Relaxed structures from a DFT study of an adlayer of CH3C on N/Ti-terminated TiN(100)

They can include metastable forms and reference structures, such as a clean host or a free molecule. Learned potentials proposed many of the starting structures, and made any amorphous part.

A slab (C16H24N48Ti48), relaxed in rev-vdW-DF2 with the first 48 atoms held:
136
Lattice="10.7848 0 0 -4.148 9.9552 0 0 0 22.5" pbc="T T F"
N 0.01 0 6
Ti 2.084 0.415 6
N 4.158 0.83 6
Ti 6.232 1.244 6
N 8.306 1.659 6
Ti -0.405 2.074 6
N 1.669 2.489 6
Ti 3.743 2.904 6
N 5.817 3.318 6
Ti 7.891 3.733 6
N -0.82 4.148 6
Ti 1.254 4.563 6
N 3.328 4.978 6
Ti 5.402 5.392 6
N 7.476 5.807 6
Ti -1.234 6.222 6
N 0.84 6.637 6
Ti 2.914 7.052 6
N 4.988 7.466 6
Ti 7.062 7.881 6
N -1.649 8.296 6
Ti 0.425 8.711 6
N 2.499 9.126 6
Ti 4.573 9.54 6
Ti 0.01 0 8.115
N 2.084 0.415 8.115
Ti 4.158 0.83 8.115
N 6.232 1.244 8.115
Ti 8.306 1.659 8.115
N -0.405 2.074 8.115
Ti 1.669 2.489 8.115
N 3.743 2.904 8.115
Ti 5.817 3.318 8.115
N 7.891 3.733 8.115
Ti -0.82 4.148 8.115
N 1.254 4.563 8.115
Ti 3.328 4.978 8.115
N 5.402 5.392 8.115
Ti 7.476 5.807 8.115
N -1.234 6.222 8.115
Ti 0.84 6.637 8.115
N 2.914 7.052 8.115
Ti 4.988 7.466 8.115
N 7.062 7.881 8.115
Ti -1.649 8.296 8.115
N 0.425 8.711 8.115
Ti 2.499 9.126 8.115
N 4.573 9.54 8.115
Ti 0.419 8.704 10.137
Ti 2.083 0.391 10.249
N 4.147 0.835 10.224
Ti 6.222 1.234 10.205
N 8.292 1.652 10.238
Ti 3.736 2.902 10.188
N 5.817 3.319 10.244
Ti 7.894 3.716 10.193
Ti 1.246 4.562 10.239
N 7.49 5.808 10.239
Ti 2.888 7.059 10.218
N 2.491 9.123 10.217
Ti 4.559 9.533 10.158
Ti -0.433 2.034 10.257
N 1.659 2.49 10.256
N -0.812 4.139 10.278
N 3.336 4.985 10.267
Ti 5.398 5.378 10.259
Ti -1.195 6.25 10.261
N 0.845 6.636 10.255
N 4.999 7.458 10.265
Ti 7.065 7.909 10.261
N -1.655 8.293 10.265
N -4.143 9.946 10.258
N 0.456 8.744 12.108
Ti 7.56 5.732 12.185
N 4.481 9.505 12.167
Ti 4.191 0.79 12.291
N 6.2 1.354 12.323
Ti 8.268 1.573 12.291
Ti 1.711 2.544 12.287
N 3.707 2.834 12.33
Ti 5.762 3.371 12.259
Ti -0.834 4.087 12.307
N 1.344 4.659 12.326
Ti 3.398 4.893 12.315
Ti 4.969 7.574 12.345
N 2.041 0.487 12.395
N -0.458 2.061 12.392
N 7.905 3.719 12.409
N 5.544 5.491 12.407
Ti 0.838 6.795 12.437
N 2.985 7.046 12.423
N 7.182 7.872 12.449
Ti -1.487 8.363 12.445
Ti 2.46 9.132 12.374
Ti 6.508 9.898 12.38
N -1.198 6.171 12.459
C 2.645 0.088 13.635
C 6.276 0.764 13.623
C 10.024 1.427 13.632
C 0.909 4.104 13.554
C 4.988 4.952 13.579
C 6.434 8.143 13.635
C -0.934 6.843 13.711
C 2.366 7.433 13.678
H 2.692 4.41 14.81
C 2.417 0.786 14.949
C 6.133 1.56 14.899
H 2.717 1.853 14.947
H 9.228 3.019 14.931
C 1.586 4.473 14.86
H 6.71 4.878 14.935
C 5.61 5.014 14.943
H 5.127 2.002 15.035
C 9.819 2.084 14.966
H 6.867 2.382 15.002
C -1.231 6.17 15.019
C 3.069 7.475 15.012
H 4 8.073 15.009
C 6.939 8.168 15.048
H -0.799 5.156 15.085
H -2.778 8.432 15.084
H 1.338 5.493 15.191
H -2.312 6.07 15.225
H 1.367 0.739 15.282
H 3.313 6.48 15.422
H -0.027 2.318 15.495
H 5.394 5.961 15.46
H 9.263 1.376 15.603
H 5.192 4.213 15.572
H 6.817 7.218 15.592
H 6.373 8.926 15.613
H 3.032 0.289 15.716
H 1.274 3.78 15.655
H 2.384 7.962 15.725
H 6.294 0.882 15.75
H -0.815 6.772 15.843

A slab (C16H24N48Ti48), relaxed in rev-vdW-DF2 with the first 48 atoms held:
136
Lattice="10.7848 0 0 -4.148 9.9552 0 0 0 22.5" pbc="T T F"
N 0.01 0 6
Ti 2.084 0.415 6
N 4.158 0.83 6
Ti 6.232 1.244 6
N 8.306 1.659 6
Ti -0.405 2.074 6
N 1.669 2.489 6
Ti 3.743 2.904 6
N 5.817 3.318 6
Ti 7.891 3.733 6
N -0.82 4.148 6
Ti 1.254 4.563 6
N 3.328 4.978 6
Ti 5.402 5.392 6
N 7.476 5.807 6
Ti -1.234 6.222 6
N 0.84 6.637 6
Ti 2.914 7.052 6
N 4.988 7.466 6
Ti 7.062 7.881 6
N -1.649 8.296 6
Ti 0.425 8.711 6
N 2.499 9.126 6
Ti 4.573 9.54 6
Ti 0.01 0 8.115
N 2.084 0.415 8.115
Ti 4.158 0.83 8.115
N 6.232 1.244 8.115
Ti 8.306 1.659 8.115
N -0.405 2.074 8.115
Ti 1.669 2.489 8.115
N 3.743 2.904 8.115
Ti 5.817 3.318 8.115
N 7.891 3.733 8.115
Ti -0.82 4.148 8.115
N 1.254 4.563 8.115
Ti 3.328 4.978 8.115
N 5.402 5.392 8.115
Ti 7.476 5.807 8.115
N -1.234 6.222 8.115
Ti 0.84 6.637 8.115
N 2.914 7.052 8.115
Ti 4.988 7.466 8.115
N 7.062 7.881 8.115
Ti -1.649 8.296 8.115
N 0.425 8.711 8.115
Ti 2.499 9.126 8.115
N 4.573 9.54 8.115
Ti 0.424 8.731 10.14
Ti 6.208 1.232 10.221
N 8.308 1.665 10.22
Ti -0.364 2.087 10.236
Ti 3.725 2.896 10.25
Ti 1.243 4.571 10.164
N 3.323 4.978 10.23
Ti 5.388 5.404 10.186
Ti -1.236 6.244 10.246
N 0.829 6.64 10.214
Ti 2.898 7.079 10.189
N 4.984 7.473 10.236
Ti 7.052 7.891 10.245
N 2.498 9.139 10.233
Ti 4.569 9.54 10.174
Ti 2.096 0.411 10.283
N 4.157 0.841 10.263
N 1.678 2.486 10.282
N 5.823 3.322 10.27
Ti 7.882 3.765 10.268
N -0.821 4.146 10.269
N 7.472 5.808 10.271
N -1.66 8.297 10.261
N -4.132 9.943 10.282
N 0.46 8.705 12.101
Ti 8.313 1.576 12.152
N 1.251 4.672 12.243
N -0.411 1.982 12.339
Ti 5.84 3.436 12.31
Ti -0.689 4.136 12.321
Ti 3.304 4.939 12.255
N 5.294 5.446 12.307
Ti 7.337 5.784 12.318
Ti 0.854 6.709 12.286
N 2.913 6.986 12.297
Ti 4.92 7.508 12.313
N 4.533 9.585 12.258
Ti 4.164 0.687 12.409
Ti 1.656 2.648 12.417
N 3.845 2.866 12.364
N 7.999 3.663 12.434
N -1.248 6.129 12.438
N 7.149 7.813 12.4
Ti -1.48 8.275 12.432
Ti 2.468 9.13 12.378
Ti 6.583 9.84 12.351
N 2.058 0.5 12.477
N 6.319 1.3 12.588
C -0.097 2.547 13.616
C 3.248 3.242 13.601
C 7.361 4.17 13.586
C -0.785 6.758 13.649
C 2.752 7.52 13.614
C 6.416 8.061 13.604
C 5.725 0.671 13.72
C -1.658 9.832 13.695
C -0.591 1.806 14.842
H 2.365 5.723 14.831
H -0.176 0.783 14.919
H 9.096 1.699 14.892
C 4.004 3.321 14.905
H 4.874 4.007 14.883
C 2.931 6.676 14.86
C 7.655 3.835 15.018
C -0.73 6.15 15.023
C 6.885 7.739 14.996
C 2.356 0.442 15.079
H 7.415 0.413 15.1
C 6.32 0.57 15.096
H 2.13 1.52 15.077
H -0.193 5.181 15.069
H 3.984 6.426 15.086
H -2.81 7.85 15.107
H 4.367 2.334 15.23
H 7.312 2.834 15.317
H 8.725 3.902 15.26
H 6.608 6.711 15.301
H -1.719 6.008 15.488
H 3.305 0.286 15.617
H 1.726 9.647 15.591
H 6.103 1.438 15.748
H 3.325 3.696 15.686
H 7.128 4.552 15.669
H -0.174 6.851 15.667
H 2.55 7.241 15.725
H 6.388 8.41 15.717
H -2.565 9.883 15.673
H -0.285 2.331 15.76

A slab (C18H27N48Ti48), relaxed in rev-vdW-DF2 with the first 48 atoms held:
141
Lattice="10.7848 0 0 -4.148 9.9552 0 0 0 22.5" pbc="T T F"
N 0.01 0 6
Ti 2.084 0.415 6
N 4.158 0.83 6
Ti 6.232 1.244 6
N 8.306 1.659 6
Ti -0.405 2.074 6
N 1.669 2.489 6
Ti 3.743 2.904 6
N 5.817 3.318 6
Ti 7.891 3.733 6
N -0.82 4.148 6
Ti 1.254 4.563 6
N 3.328 4.978 6
Ti 5.402 5.392 6
N 7.476 5.807 6
Ti -1.234 6.222 6
N 0.84 6.637 6
Ti 2.914 7.052 6
N 4.988 7.466 6
Ti 7.062 7.881 6
N -1.649 8.296 6
Ti 0.425 8.711 6
N 2.499 9.126 6
Ti 4.573 9.54 6
Ti 0.01 0 8.115
N 2.084 0.415 8.115
Ti 4.158 0.83 8.115
N 6.232 1.244 8.115
Ti 8.306 1.659 8.115
N -0.405 2.074 8.115
Ti 1.669 2.489 8.115
N 3.743 2.904 8.115
Ti 5.817 3.318 8.115
N 7.891 3.733 8.115
Ti -0.82 4.148 8.115
N 1.254 4.563 8.115
Ti 3.328 4.978 8.115
N 5.402 5.392 8.115
Ti 7.476 5.807 8.115
N -1.234 6.222 8.115
Ti 0.84 6.637 8.115
N 2.914 7.052 8.115
Ti 4.988 7.466 8.115
N 7.062 7.881 8.115
Ti -1.649 8.296 8.115
N 0.425 8.711 8.115
Ti 2.499 9.126 8.115
N 4.573 9.54 8.115
Ti 0.43 8.703 10.131
Ti 4.563 9.531 10.136
Ti 2.075 0.396 10.226
N 4.139 0.831 10.216
Ti 6.238 1.24 10.191
Ti -0.442 2.052 10.245
N 1.655 2.484 10.245
Ti 3.734 2.908 10.177
Ti 1.222 4.561 10.243
Ti -1.21 6.23 10.246
Ti 2.902 7.042 10.19
N 4.998 7.451 10.248
Ti 7.075 7.881 10.227
N -1.646 8.299 10.248
N 2.496 9.118 10.209
N 8.289 1.654 10.258
N 5.815 3.316 10.262
Ti 7.901 3.747 10.274
N -0.822 4.14 10.308
N 3.338 4.986 10.256
Ti 5.421 5.366 10.283
N 7.501 5.805 10.302
N 0.857 6.637 10.257
N -4.142 9.947 10.253
N 0.475 8.767 12.114
N 4.513 9.476 12.165
Ti 4.143 0.8 12.255
N -0.36 2.007 12.342
Ti 1.735 2.538 12.252
N 3.695 2.827 12.333
Ti 5.669 3.295 12.305
N 1.323 4.643 12.334
Ti 3.391 4.899 12.287
Ti 4.987 7.55 12.298
Ti 2.487 9.104 12.32
Ti 6.49 9.907 12.297
N 6.154 1.275 12.356
Ti 8.246 1.476 12.382
N 7.84 3.663 12.402
N 5.509 5.453 12.364
Ti 7.605 5.911 12.438
N -1.104 6.154 12.403
Ti 0.842 6.809 12.397
N 7.204 7.95 12.379
Ti -1.483 8.381 12.394
N 2.005 0.487 12.459
Ti -0.83 4.021 12.464
N 3.019 7.023 12.509
C 2.701 0.043 13.633
C 6.606 0.783 13.634
C 9.84 1.684 13.599
C 0.969 4.07 13.584
C 8.102 4.292 13.648
C 5.066 4.847 13.556
C -1.118 6.865 13.648
C 6.478 7.923 13.6
C 2.284 7.424 13.692
H 2.807 4.23 14.796
H 0.753 1.906 14.937
H 5.274 1.966 14.949
C 1.716 4.416 14.855
C 5.251 5.399 14.938
C 2.664 0.59 15.032
C 5.944 1.084 14.96
C -0.337 1.865 14.956
H 8.161 2.594 14.979
C 7.788 3.625 14.956
C -1.002 6.305 15.034
C 7.002 8.183 14.982
H -2.707 8.393 14.97
H 2.877 1.674 15.112
H -0.64 5.268 15.05
H 1.58 5.47 15.138
H 4.805 6.391 15.065
C 2.826 7.682 15.071
H 3.769 8.261 15.083
H 6.71 3.565 15.155
H 6.311 5.495 15.211
H 5.348 0.227 15.309
H -0.675 2.784 15.458
H 6.473 9.03 15.452
H 3.444 0.07 15.605
H 1.724 0.39 15.566
H 10.141 1.026 15.604
H -1.966 6.326 15.569
H -0.308 6.938 15.614
H 2.08 8.29 15.606
H 6.703 1.267 15.737
H 1.343 3.803 15.688
H 4.78 4.724 15.672
H 2.976 6.775 15.684
H 6.832 7.324 15.651
H 8.238 4.18 15.794

A slab (C18H27N48Ti48), relaxed in rev-vdW-DF2 with the first 48 atoms held:
141
Lattice="10.7848 0 0 -4.148 9.9552 0 0 0 22.5" pbc="T T F"
N 0.01 0 6
Ti 2.084 0.415 6
N 4.158 0.83 6
Ti 6.232 1.244 6
N 8.306 1.659 6
Ti -0.405 2.074 6
N 1.669 2.489 6
Ti 3.743 2.904 6
N 5.817 3.318 6
Ti 7.891 3.733 6
N -0.82 4.148 6
Ti 1.254 4.563 6
N 3.328 4.978 6
Ti 5.402 5.392 6
N 7.476 5.807 6
Ti -1.234 6.222 6
N 0.84 6.637 6
Ti 2.914 7.052 6
N 4.988 7.466 6
Ti 7.062 7.881 6
N -1.649 8.296 6
Ti 0.425 8.711 6
N 2.499 9.126 6
Ti 4.573 9.54 6
Ti 0.01 0 8.115
N 2.084 0.415 8.115
Ti 4.158 0.83 8.115
N 6.232 1.244 8.115
Ti 8.306 1.659 8.115
N -0.405 2.074 8.115
Ti 1.669 2.489 8.115
N 3.743 2.904 8.115
Ti 5.817 3.318 8.115
N 7.891 3.733 8.115
Ti -0.82 4.148 8.115
N 1.254 4.563 8.115
Ti 3.328 4.978 8.115
N 5.402 5.392 8.115
Ti 7.476 5.807 8.115
N -1.234 6.222 8.115
Ti 0.84 6.637 8.115
N 2.914 7.052 8.115
Ti 4.988 7.466 8.115
N 7.062 7.881 8.115
Ti -1.649 8.296 8.115
N 0.425 8.711 8.115
Ti 2.499 9.126 8.115
N 4.573 9.54 8.115
Ti 0.43 8.703 10.131
Ti 4.562 9.532 10.136
Ti 2.074 0.396 10.225
N 4.139 0.831 10.216
Ti 6.238 1.241 10.191
Ti -0.442 2.052 10.245
N 1.655 2.484 10.244
Ti 3.734 2.909 10.177
Ti 1.221 4.561 10.242
Ti -1.21 6.23 10.246
Ti 2.903 7.043 10.191
N 4.998 7.451 10.249
Ti 7.074 7.883 10.228
N -1.646 8.299 10.248
N 2.496 9.119 10.209
N 8.288 1.655 10.257
N 5.815 3.316 10.263
Ti 7.901 3.747 10.274
N -0.822 4.14 10.308
N 3.338 4.986 10.256
Ti 5.421 5.366 10.284
N 7.501 5.805 10.302
N 0.857 6.637 10.256
N -4.142 9.947 10.252
N 0.474 8.768 12.114
N 4.511 9.478 12.162
Ti 4.144 0.8 12.255
N -0.36 2.005 12.342
Ti 1.736 2.539 12.251
N 3.695 2.826 12.333
Ti 5.669 3.298 12.305
N 1.323 4.643 12.335
Ti 3.391 4.901 12.286
Ti 4.988 7.552 12.299
Ti 2.486 9.104 12.319
Ti 6.489 9.905 12.298
N 6.154 1.277 12.357
Ti 8.246 1.477 12.382
N 7.839 3.662 12.401
N 5.513 5.456 12.367
Ti 7.61 5.912 12.437
N -1.101 6.153 12.402
Ti 0.842 6.81 12.394
N 7.203 7.948 12.381
Ti -1.484 8.381 12.394
N 2.005 0.487 12.457
Ti -0.83 4.019 12.463
N 3.019 7.024 12.505
C 2.699 0.044 13.631
C 6.603 0.78 13.633
C 9.838 1.689 13.599
C 0.971 4.068 13.583
C 8.095 4.293 13.646
C 5.062 4.853 13.557
C -1.12 6.864 13.647
C 6.475 7.946 13.601
C 2.286 7.42 13.689
H 2.804 4.21 14.804
H 0.749 1.904 14.94
C 1.716 4.414 14.855
C 5.251 5.404 14.939
C 2.663 0.596 15.028
C 5.948 1.086 14.961
C -0.34 1.867 14.957
H 5.28 1.969 14.951
H 8.158 2.595 14.975
C 7.787 3.627 14.956
H -0.636 5.268 15.049
C -0.997 6.306 15.033
C 7.002 8.186 14.986
H -2.709 8.402 14.976
H 2.873 1.681 15.104
H 1.592 5.472 15.127
H 4.81 6.397 15.066
C 2.828 7.682 15.068
H 3.768 8.266 15.079
H 6.711 3.571 15.164
H 6.312 5.495 15.21
H 5.35 0.232 15.314
H -0.676 2.788 15.458
H 6.468 9.023 15.469
H 3.445 0.08 15.603
H 1.725 0.396 15.565
H 10.135 1.029 15.605
H -1.958 6.33 15.572
H -0.299 6.938 15.609
H 6.84 7.318 15.646
H 2.078 8.286 15.602
H 6.71 1.268 15.735
H 1.33 3.814 15.692
H 4.778 4.731 15.674
H 2.983 6.777 15.682
H 8.246 4.18 15.79

A slab (C18H27N48Ti48), relaxed in rev-vdW-DF2 with the first 48 atoms held:
141
Lattice="10.7848 0 0 -4.148 9.9552 0 0 0 22.5" pbc="T T F"
N 0.01 0 6
Ti 2.084 0.415 6
N 4.158 0.83 6
Ti 6.232 1.244 6
N 8.306 1.659 6
Ti -0.405 2.074 6
N 1.669 2.489 6
Ti 3.743 2.904 6
N 5.817 3.318 6
Ti 7.891 3.733 6
N -0.82 4.148 6
Ti 1.254 4.563 6
N 3.328 4.978 6
Ti 5.402 5.392 6
N 7.476 5.807 6
Ti -1.234 6.222 6
N 0.84 6.637 6
Ti 2.914 7.052 6
N 4.988 7.466 6
Ti 7.062 7.881 6
N -1.649 8.296 6
Ti 0.425 8.711 6
N 2.499 9.126 6
Ti 4.573 9.54 6
Ti 0.01 0 8.115
N 2.084 0.415 8.115
Ti 4.158 0.83 8.115
N 6.232 1.244 8.115
Ti 8.306 1.659 8.115
N -0.405 2.074 8.115
Ti 1.669 2.489 8.115
N 3.743 2.904 8.115
Ti 5.817 3.318 8.115
N 7.891 3.733 8.115
Ti -0.82 4.148 8.115
N 1.254 4.563 8.115
Ti 3.328 4.978 8.115
N 5.402 5.392 8.115
Ti 7.476 5.807 8.115
N -1.234 6.222 8.115
Ti 0.84 6.637 8.115
N 2.914 7.052 8.115
Ti 4.988 7.466 8.115
N 7.062 7.881 8.115
Ti -1.649 8.296 8.115
N 0.425 8.711 8.115
Ti 2.499 9.126 8.115
N 4.573 9.54 8.115
Ti 0.416 8.708 10.127
Ti 4.555 9.537 10.147
Ti 2.098 0.386 10.222
N 4.146 0.839 10.221
Ti 6.214 1.264 10.211
N 8.293 1.658 10.25
Ti -0.427 2.054 10.223
N 1.672 2.477 10.242
Ti 3.747 2.906 10.169
Ti 1.223 4.551 10.227
N 3.328 4.992 10.246
Ti 2.879 7.061 10.208
N 2.49 9.135 10.202
N 5.819 3.335 10.275
Ti 7.887 3.745 10.268
N -0.808 4.14 10.308
Ti 5.399 5.387 10.259
N 7.484 5.809 10.278
Ti -1.213 6.23 10.256
N 0.837 6.63 10.251
N 4.991 7.468 10.26
Ti 7.068 7.89 10.262
N -1.657 8.289 10.256
N -4.137 9.94 10.255
N 0.456 8.751 12.072
N 4.481 9.517 12.193
Ti 4.207 0.803 12.3
Ti 8.262 1.513 12.333
N -0.329 1.971 12.319
Ti 1.765 2.503 12.252
N 3.732 2.859 12.329
N 7.979 3.707 12.318
N 1.325 4.657 12.343
Ti 3.329 4.912 12.286
Ti 7.525 5.808 12.315
Ti 4.963 7.578 12.325
Ti 2.442 9.127 12.327
Ti 6.51 9.899 12.292
N 6.21 1.394 12.403
Ti 5.715 3.438 12.377
Ti -0.721 3.985 12.424
N 5.459 5.536 12.41
Ti 0.811 6.801 12.403
N 2.961 7.079 12.418
N 7.2 7.892 12.403
Ti -1.478 8.375 12.439
N 2.051 0.477 12.531
N -1.183 6.106 12.555
C 6.232 0.674 13.636
C 9.82 1.813 13.577
C 1.034 3.999 13.577
C 7.393 4.022 13.552
C 4.816 5.115 13.581
C 6.463 8.128 13.595
C 2.796 0.029 13.69
C -0.931 6.929 13.722
C 2.293 7.418 13.655
H 0.801 1.805 14.836
H -1.583 4.115 14.797
C -0.285 1.717 14.909
C 8.138 3.829 14.852
C 1.688 4.36 14.893
H 3.943 8.124 14.944
C 6.116 1.273 15.009
H 5.79 2.329 15.014
H 2.714 3.958 14.993
C 5.244 5.268 15.001
H 1.744 5.449 15.033
C 2.93 7.682 14.996
C 6.984 8.12 15.001
H -2.766 8.48 15.05
C 2.772 0.545 15.1
H 6.308 5.497 15.086
H 3 1.625 15.199
H 8.114 2.789 15.201
C -0.895 6.512 15.16
H 10.263 0.758 15.398
H -0.327 5.592 15.354
H 4.69 6.052 15.534
H 6.962 7.132 15.486
H 2.294 8.412 15.52
H 3.561 0.004 15.645
H 5.393 0.7 15.607
H 7.069 1.215 15.563
H -0.619 2.502 15.607
H 5.061 4.328 15.552
H -1.893 6.377 15.61
H 6.348 8.765 15.629
H 1.841 0.351 15.655
H 1.109 3.938 15.729
H 7.702 4.44 15.655
H 2.984 6.794 15.651
H -0.406 7.327 15.718

A slab (C18H27N48Ti48), relaxed in rev-vdW-DF2 with the first 48 atoms held:
141
Lattice="10.7848 0 0 -4.148 9.9552 0 0 0 22.5" pbc="T T F"
N 0.01 0 6
Ti 2.084 0.415 6
N 4.158 0.83 6
Ti 6.232 1.244 6
N 8.306 1.659 6
Ti -0.405 2.074 6
N 1.669 2.489 6
Ti 3.743 2.904 6
N 5.817 3.318 6
Ti 7.891 3.733 6
N -0.82 4.148 6
Ti 1.254 4.563 6
N 3.328 4.978 6
Ti 5.402 5.392 6
N 7.476 5.807 6
Ti -1.234 6.222 6
N 0.84 6.637 6
Ti 2.914 7.052 6
N 4.988 7.466 6
Ti 7.062 7.881 6
N -1.649 8.296 6
Ti 0.425 8.711 6
N 2.499 9.126 6
Ti 4.573 9.54 6
Ti 0.01 0 8.115
N 2.084 0.415 8.115
Ti 4.158 0.83 8.115
N 6.232 1.244 8.115
Ti 8.306 1.659 8.115
N -0.405 2.074 8.115
Ti 1.669 2.489 8.115
N 3.743 2.904 8.115
Ti 5.817 3.318 8.115
N 7.891 3.733 8.115
Ti -0.82 4.148 8.115
N 1.254 4.563 8.115
Ti 3.328 4.978 8.115
N 5.402 5.392 8.115
Ti 7.476 5.807 8.115
N -1.234 6.222 8.115
Ti 0.84 6.637 8.115
N 2.914 7.052 8.115
Ti 4.988 7.466 8.115
N 7.062 7.881 8.115
Ti -1.649 8.296 8.115
N 0.425 8.711 8.115
Ti 2.499 9.126 8.115
N 4.573 9.54 8.115
Ti 3.74 2.909 10.136
Ti 0.413 8.718 10.129
Ti 2.081 0.397 10.198
N 4.148 0.833 10.204
Ti 6.216 1.266 10.177
N 8.301 1.657 10.246
Ti -0.424 2.075 10.235
N 1.656 2.491 10.242
Ti 1.226 4.573 10.236
Ti 2.901 7.031 10.226
Ti 7.079 7.876 10.228
N 2.502 9.111 10.211
Ti 4.57 9.527 10.175
N 5.814 3.319 10.263
Ti 7.888 3.761 10.29
N -0.826 4.143 10.305
N 3.33 4.977 10.258
Ti 5.409 5.361 10.292
N 7.487 5.808 10.313
Ti -1.224 6.233 10.265
N 0.846 6.637 10.258
N 5 7.454 10.258
N -1.651 8.306 10.261
N -4.139 9.949 10.254
N 0.474 8.792 12.122
N 3.726 2.845 12.168
Ti 2.48 9.07 12.237
Ti 4.189 0.852 12.295
N 6.262 1.165 12.305
Ti 8.286 1.523 12.273
N -0.292 2.026 12.316
Ti 1.78 2.497 12.278
Ti 3.306 4.829 12.349
Ti 4.994 7.534 12.306
N 4.481 9.488 12.307
Ti 6.495 9.925 12.274
Ti 5.67 3.266 12.417
N 7.843 3.682 12.382
Ti -0.83 4.013 12.44
N 1.217 4.702 12.415
N 5.449 5.386 12.408
Ti 7.558 5.912 12.442
N -1.152 6.176 12.392
Ti 0.812 6.819 12.352
N 3.008 6.991 12.406
N 7.208 7.966 12.365
Ti -1.471 8.424 12.432
N 2.035 0.487 12.513
C 9.823 1.855 13.543
C 5.833 1.585 13.616
C 1.449 3.969 13.606
C 8.074 4.271 13.643
C 4.91 4.908 13.637
C -1.09 6.869 13.643
C 2.331 7.402 13.596
C 6.52 7.817 13.594
C 2.788 0.099 13.693
C 6.184 0.815 14.869
H 0.747 1.816 14.88
C -0.344 1.866 14.909
H -2.703 8.459 14.947
H 7.254 0.546 14.959
H 8.183 2.557 14.979
C 7.782 3.575 14.95
C 1.623 4.523 14.994
C 5.323 5.379 15.001
H 1.432 5.601 15.036
C -1.071 6.278 15.022
C 2.921 7.57 14.969
H 3.85 8.172 15
C 7.009 8.225 14.955
H 1.454 9.839 14.966
C 2.741 0.657 15.092
H 2.866 1.755 15.146
H 6.709 3.478 15.149
H -0.751 5.228 15.054
H 6.414 5.435 15.113
H 4.947 6.374 15.256
H 6.457 9.097 15.348
H 2.648 4.338 15.359
H 10.066 1.017 15.509
H -0.608 2.769 15.482
H -2.061 6.321 15.504
H 3.125 6.614 15.47
H 3.595 0.221 15.633
H 2.182 8.088 15.597
H 1.846 0.382 15.676
H 5.941 1.433 15.747
H 0.953 4.028 15.717
H -0.387 6.87 15.652
H 6.84 7.42 15.687
H 8.229 4.138 15.785
H 4.936 4.676 15.758

A slab (C20H30N48Ti48), relaxed in rev-vdW-DF2 with the first 48 atoms held:
146
Lattice="10.7848 0 0 -4.148 9.9552 0 0 0 22.5" pbc="T T F"
N 0.01 0 6
Ti 2.084 0.415 6
N 4.158 0.83 6
Ti 6.232 1.244 6
N 8.306 1.659 6
Ti -0.405 2.074 6
N 1.669 2.489 6
Ti 3.743 2.904 6
N 5.817 3.318 6
Ti 7.891 3.733 6
N -0.82 4.148 6
Ti 1.254 4.563 6
N 3.328 4.978 6
Ti 5.402 5.392 6
N 7.476 5.807 6
Ti -1.234 6.222 6
N 0.84 6.637 6
Ti 2.914 7.052 6
N 4.988 7.466 6
Ti 7.062 7.881 6
N -1.649 8.296 6
Ti 0.425 8.711 6
N 2.499 9.126 6
Ti 4.573 9.54 6
Ti 0.01 0 8.115
N 2.084 0.415 8.115
Ti 4.158 0.83 8.115
N 6.232 1.244 8.115
Ti 8.306 1.659 8.115
N -0.405 2.074 8.115
Ti 1.669 2.489 8.115
N 3.743 2.904 8.115
Ti 5.817 3.318 8.115
N 7.891 3.733 8.115
Ti -0.82 4.148 8.115
N 1.254 4.563 8.115
Ti 3.328 4.978 8.115
N 5.402 5.392 8.115
Ti 7.476 5.807 8.115
N -1.234 6.222 8.115
Ti 0.84 6.637 8.115
N 2.914 7.052 8.115
Ti 4.988 7.466 8.115
N 7.062 7.881 8.115
Ti -1.649 8.296 8.115
N 0.425 8.711 8.115
Ti 2.499 9.126 8.115
N 4.573 9.54 8.115
Ti 0.41 8.726 10.124
Ti 4.562 9.527 10.14
Ti 2.102 0.4 10.163
Ti 6.219 1.26 10.216
N 8.299 1.647 10.248
Ti -0.428 2.037 10.234
Ti 7.874 3.723 10.238
Ti 1.232 4.551 10.225
Ti 5.402 5.387 10.224
N 0.831 6.638 10.236
Ti 2.882 7.053 10.189
N 4.999 7.457 10.245
Ti 7.066 7.889 10.25
N 2.492 9.133 10.178
N -4.128 9.944 10.249
N 4.141 0.852 10.251
N 1.67 2.478 10.278
Ti 3.753 2.897 10.262
N 5.809 3.32 10.282
N -0.814 4.146 10.276
N 3.329 4.986 10.274
N 7.486 5.807 10.27
Ti -1.214 6.245 10.256
N -1.658 8.299 10.253
N 0.461 8.75 12.063
N 4.501 9.476 12.134
Ti 1.602 2.512 12.299
N 7.996 3.67 12.308
Ti -0.743 4.074 12.314
N 1.31 4.683 12.298
Ti 3.313 5.029 12.337
N 5.487 5.495 12.349
Ti 7.53 5.767 12.287
Ti 4.96 7.517 12.336
Ti 2.458 9.097 12.276
Ti 6.539 9.898 12.297
Ti 4.269 0.781 12.422
N 6.274 1.35 12.395
Ti 8.289 1.465 12.364
N -0.395 1.996 12.38
Ti 5.77 3.429 12.441
Ti 0.793 6.812 12.4
N 2.944 7.092 12.365
Ti -1.511 8.386 12.381
N 3.643 2.891 12.477
N -1.221 6.158 12.539
N 7.193 7.874 12.475
N 1.994 0.45 12.759
C 6.391 0.6 13.608
C 9.861 1.548 13.634
C 7.43 3.952 13.565
C 0.974 4.109 13.556
C 4.846 5.36 13.595
C 2.29 7.398 13.623
C 6.379 8.165 13.603
C 4.298 2.599 13.684
C -0.892 6.955 13.707
C 2.916 0.074 13.763
H -1.506 4.083 14.723
C 8.218 3.812 14.84
C 1.468 4.738 14.84
H 2.562 4.837 14.873
C 5.506 5.481 14.938
H 6.519 5.888 14.862
H 3.85 8.2 14.945
C 6.466 1.076 15.023
H 0.788 1.459 14.98
C -0.279 1.721 14.977
C 3.705 2.728 15.047
H 1.084 5.752 14.984
C 2.913 7.619 14.968
H 6.269 2.151 15.126
H 2.619 2.563 15.058
C -1.104 6.556 15.134
C 6.644 8.346 15.064
H 8.203 2.788 15.234
C -1.343 9.858 15.248
H -3.688 9.312 15.301
H -0.356 2.732 15.399
H 5.6 4.505 15.435
H -0.701 5.574 15.402
H -2.162 6.534 15.442
H 7.455 0.848 15.461
H 3.884 3.712 15.503
H 3.096 6.694 15.541
H 7.259 7.571 15.544
H -1.832 8.925 15.534
H 5.734 0.532 15.643
H 7.814 4.464 15.627
H 4.936 6.136 15.612
H 2.193 8.212 15.554
H 5.674 8.335 15.585
H -0.317 9.792 15.644
H 10.001 1.047 15.688
H 4.162 1.998 15.723
H 1.184 4.118 15.704
H 2.3 0.712 15.798
H -0.596 7.291 15.775
